Relaxed structures from a DFT study of gaseous Re(OH)2; name: dihydroxorhenium

They can include metastable forms and fragments. An ion may have rearranged or come apart. Learned potentials proposed many of the starting structures.

The neutral form of Re(OH)2 (2 H, 2 O and 1 Re atoms, quartet), relaxed in ωB97X-D3(BJ):
5
pbc="F F F"
Re 0.043 0.145 -0.239
O 1.795 0.23 0.419
H 2.461 -0.462 0.368
O -1.784 -0.19 -0.481
H -2.514 0.278 -0.066

The cation of Re(OH)2 (2 H, 2 O and 1 Re atoms, charge +1, triplet), relaxed in ωB97X-D3(BJ):
5
pbc="F F F"
Re 0 0.002 0.001
O 1.744 -0.15 0.251
H 2.697 -0.236 0.386
O -1.744 0.153 -0.25
H -2.697 0.232 -0.389

The anion of Re(OH)2 (2 H, 2 O and 1 Re atoms, charge -1, quintet), relaxed in ωB97X-D3(BJ):
5
pbc="F F F"
Re -0.019 -0.11 -0.172
O -0.279 1.543 -1.289
H 0.313 2.254 -1.029
O 0.23 -1.839 0.827
H -0.246 -1.848 1.662
